Relaxed structures: Zn0.4375Cd0.5625Se/Hg0.25Zn0.1875Mg0.5625Se on InP(001)

Each layer is strained to the substrate's lattice, and an alloy is one quasirandom cell.

Bulk Hg0.25Zn0.1875Mg0.5625Se, strained in its (001) plane (4 Hg, 9 Mg, 16 Se and 3 Zn atoms), relaxed in r2SCAN+rVV10:
32
Lattice="8.3226 0 0 0 8.3226 0 0 0 12.0152" pbc="T T T"
Hg 4.224 0.038 0.715
Hg 8.256 0.023 0.717
Mg 4.217 4.158 0.792
Mg 8.269 4.159 0.792
Se 2.078 4.217 2.171
Se 2.08 8.257 2.28
Se 6.249 4.165 2.372
Se 6.241 8.32 2.462
Hg 2.059 2.098 3.785
Zn 6.259 2.104 3.752
Mg 2.076 6.194 3.776
Zn 6.266 6.218 3.792
Se 4.292 2.145 5.212
Se 4.233 6.166 5.176
Se 8.265 6.239 5.233
Se 8.181 2.087 5.27
Mg 8.266 0 6.745
Mg 4.203 4.162 6.771
Mg 8.268 4.164 6.75
Hg 4.205 8.313 6.76
Se 2.073 4.14 8.185
Se 6.241 4.129 8.309
Se 2.002 8.3 8.275
Se 6.31 0.07 8.396
Mg 2.081 2.082 9.726
Mg 2.078 6.19 9.729
Zn 6.259 2.122 9.751
Mg 6.241 6.238 9.778
Se 4.234 2.173 11.157
Se 8.264 2.172 11.174
Se 4.158 6.162 11.219
Se 8.321 6.155 11.222

A superlattice of the two layers (14 Cd, 7 Hg, 12 Mg, 48 Se and 15 Zn atoms), relaxed in r2SCAN:
96
Lattice="8.3226 0 0 0 8.3226 0 0 0 35.8229" pbc="T T T"
Zn 8.294 0.005 0.621
Cd 4.148 8.318 0.63
Cd 4.145 4.168 0.714
Zn 8.289 4.155 0.667
Se 1.95 0.093 2.087
Se 6.35 4.175 2.145
Se 6.338 8.307 2.075
Se 1.929 4.06 2.156
Zn 1.995 2.048 3.594
Cd 2.01 6.263 3.63
Cd 6.279 2.051 3.687
Cd 6.299 6.27 3.717
Se 4 2.073 5.02
Se 0.126 1.955 5.188
Se 4.13 6.238 5.189
Se 0.021 6.354 5.352
Zn 0.037 0.042 6.736
Cd 4.094 0.051 6.729
Cd 0.035 4.104 6.706
Cd 4.083 4.1 6.722
Se 6.347 0.123 8.132
Se 6.237 4.045 8.245
Se 1.946 0.003 8.277
Se 2.044 4.16 8.389
Zn 6.313 2.052 9.647
Zn 2.012 2.051 9.662
Zn 2.005 6.273 9.669
Cd 6.312 6.278 9.657
Se 4.16 2.031 10.864
Se 4.041 6.276 11
Se 0.003 2.064 11.109
Se 0.119 6.255 11.241
Zn 0.039 4.117 12.513
Cd 4.095 4.105 12.471
Zn 0.04 0.041 12.559
Cd 4.098 0.047 12.576
Se 6.346 0.012 13.938
Se 6.33 4.148 13.86
Se 1.971 4.033 14.039
Se 1.957 0.126 14.113
Cd 6.274 2.104 15.522
Cd 2.043 6.221 15.533
Cd 6.283 6.218 15.479
Zn 2.038 2.102 15.569
Se 4.068 2.169 16.979
Se 0.087 2.171 17.062
Se 4.19 6.165 17.058
Se 8.294 6.166 17.146
Hg 4.207 0.037 18.564
Hg 8.272 0.04 18.63
Mg 4.19 4.147 18.621
Mg 8.307 4.146 18.676
Se 2.098 4.251 20.058
Se 6.239 4.144 20.191
Se 2.098 8.265 20.172
Se 6.224 0.007 20.313
Hg 2.073 2.121 21.648
Zn 6.256 2.108 21.611
Zn 6.263 6.207 21.616
Mg 2.08 6.217 21.656
Se 4.246 6.158 23.024
Se 8.187 2.098 23.118
Se 4.301 2.152 23.076
Se 8.258 6.238 23.071
Mg 8.285 0.001 24.566
Mg 4.214 4.166 24.618
Mg 8.29 4.174 24.589
Hg 4.222 8.305 24.599
Se 2.088 4.158 26.021
Se 6.257 4.124 26.127
Se 2.013 8.31 26.1
Se 6.334 0.06 26.214
Mg 2.105 2.093 27.541
Zn 6.267 2.115 27.557
Mg 2.097 6.211 27.555
Mg 6.248 6.229 27.577
Se 4.253 2.164 28.974
Se 8.281 2.169 28.96
Se 0.005 6.142 29.004
Se 4.18 6.156 29.029
Hg 4.255 0.026 30.549
Hg 8.264 0.014 30.495
Mg 8.286 4.15 30.576
Mg 4.242 4.151 30.609
Se 2.082 4.223 31.951
Se 2.076 8.253 32.063
Se 6.289 4.168 32.176
Se 6.291 8.313 32.28
Mg 2.037 6.196 33.548
Hg 2.021 2.104 33.55
Zn 6.305 2.109 33.552
Zn 6.309 6.21 33.613
Se 4.286 2.11 34.92
Se 4.204 6.216 34.883
Se 8.204 2.098 35.117
Se 8.296 6.223 35.097
